Relaxed structures: Fm-3m Cu(111) on P63/m AcCl3(10-10)

6 cells of Cu(111) on 1 of AcCl3(10-10), with [1-21] along [0001]; the film is strained by +4.1% and +0.5% in the plane and −1.5% along its normal. The learned potential PET-MAD placed the film on the substrate, for up to three pairs of terminations. DFT then relaxed up to 6 Å on each side of the interface, with the rest of the substrate held and the rest of the film rigid, and the same atoms of each slab alone.

The interface (6 Ac, 18 Cl and 36 Cu atoms), relaxed in r2SCAN+rVV10:
60
Lattice="4.5523 0 0 0 7.6097 0 0 0 43.2" pbc="T T F"
Cl 1.136 4.814 6.581
Cl 1.137 1.808 7.908
Ac 3.415 3.862 8.267
Cl 3.415 6.852 8.481
Cl 1.142 4.593 10.122
Ac 1.134 0.012 10.317
Cl 3.417 2.013 10.629
Cl 3.414 6.41 11.91
Cl 1.138 1.2 13.054
Cl 1.138 5.603 14.452
Ac 3.414 0 14.679
Cl 3.414 2.998 15.024
Cl 1.138 0.807 16.53
Ac 1.138 3.805 16.875
Cl 3.414 5.812 17.102
Cl 3.414 2.605 18.5
Cl 1.138 5.005 19.644
Cl 1.137 1.776 21.012
Ac 3.413 3.795 21.234
Cl 3.411 6.823 21.485
Cl 1.135 4.529 23.021
Ac 1.133 7.574 23.411
Cl 3.412 1.959 23.689
Cl 3.405 6.063 24.628
Cu 1.189 0.794 26.73
Cu 3.467 2.053 26.676
Cu 1.187 3.302 26.726
Cu 3.473 4.558 26.732
Cu 3.48 7.17 26.722
Cu 1.204 5.863 26.814
Cu 2.681 0.778 28.704
Cu 0.374 2.046 28.716
Cu 2.673 3.314 28.695
Cu 0.393 4.574 28.717
Cu 2.702 5.854 28.735
Cu 0.389 7.131 28.732
Cu 4.146 0.778 30.74
Cu 1.867 2.042 30.71
Cu 4.137 3.315 30.734
Cu 1.87 4.579 30.731
Cu 4.151 5.842 30.745
Cu 1.871 7.12 30.733
Cu 1.054 0.775 32.738
Cu 3.33 2.043 32.738
Cu 1.054 3.311 32.738
Cu 3.33 4.58 32.738
Cu 1.054 5.848 32.738
Cu 3.33 7.116 32.738
Cu 2.537 0.77 34.74
Cu 0.26 2.038 34.74
Cu 2.537 3.306 34.74
Cu 0.26 4.574 34.74
Cu 2.537 5.843 34.74
Cu 0.26 7.111 34.74
Cu 4.026 0.77 36.729
Cu 1.75 2.039 36.729
Cu 4.026 3.307 36.729
Cu 1.75 4.575 36.729
Cu 4.026 5.843 36.729
Cu 1.75 7.112 36.729

The slab of P63/m AcCl3(10-10) alone (6 Ac and 18 Cl atoms), relaxed in r2SCAN+rVV10:
24
Lattice="4.5523 0 0 0 7.6097 0 0 0 32" pbc="T T F"
Cl 1.136 4.814 6.8
Cl 1.137 1.808 8.127
Ac 3.415 3.862 8.486
Cl 3.415 6.852 8.7
Cl 1.142 4.593 10.341
Ac 1.134 0.012 10.536
Cl 3.417 2.013 10.848
Cl 3.414 6.41 12.129
Cl 1.138 1.2 13.273
Cl 1.138 5.603 14.671
Ac 3.414 0 14.898
Cl 3.414 2.998 15.243
Cl 1.138 0.807 16.749
Ac 1.138 3.805 17.094
Cl 3.414 5.812 17.321
Cl 3.414 2.605 18.719
Cl 1.138 5.005 19.863
Cl 1.138 1.8 21.275
Ac 3.414 3.811 21.487
Cl 3.413 6.81 21.794
Cl 1.138 4.628 23.337
Ac 1.136 7.578 23.67
Cl 3.413 2.05 23.929
Cl 3.413 6.665 25.329

The strained slab of Fm-3m Cu(111) alone (36 Cu atoms), relaxed in r2SCAN+rVV10:
36
Lattice="4.5523 0 0 0 7.6097 0 0 0 23.04" pbc="T T F"
Cu 1.192 0.751 6.508
Cu 3.467 2.02 6.507
Cu 1.191 3.288 6.508
Cu 3.468 4.557 6.508
Cu 1.193 5.825 6.508
Cu 3.469 7.093 6.508
Cu 2.673 0.751 8.498
Cu 0.397 2.019 8.498
Cu 2.673 3.288 8.498
Cu 0.398 4.555 8.498
Cu 2.674 5.824 8.498
Cu 0.398 7.092 8.498
Cu 4.16 0.75 10.516
Cu 1.884 2.019 10.516
Cu 4.16 3.287 10.516
Cu 1.884 4.556 10.516
Cu 4.16 5.823 10.516
Cu 1.884 7.092 10.516
Cu 1.074 0.75 12.524
Cu 3.35 2.018 12.524
Cu 1.074 3.287 12.524
Cu 3.35 4.555 12.524
Cu 1.074 5.823 12.524
Cu 3.35 7.092 12.524
Cu 2.557 0.745 14.526
Cu 0.281 2.013 14.526
Cu 2.557 3.282 14.526
Cu 0.281 4.55 14.526
Cu 2.557 5.818 14.526
Cu 0.281 7.087 14.526
Cu 4.046 0.746 16.515
Cu 1.77 2.014 16.515
Cu 4.046 3.282 16.515
Cu 1.77 4.551 16.515
Cu 4.046 5.819 16.515
Cu 1.77 7.087 16.515
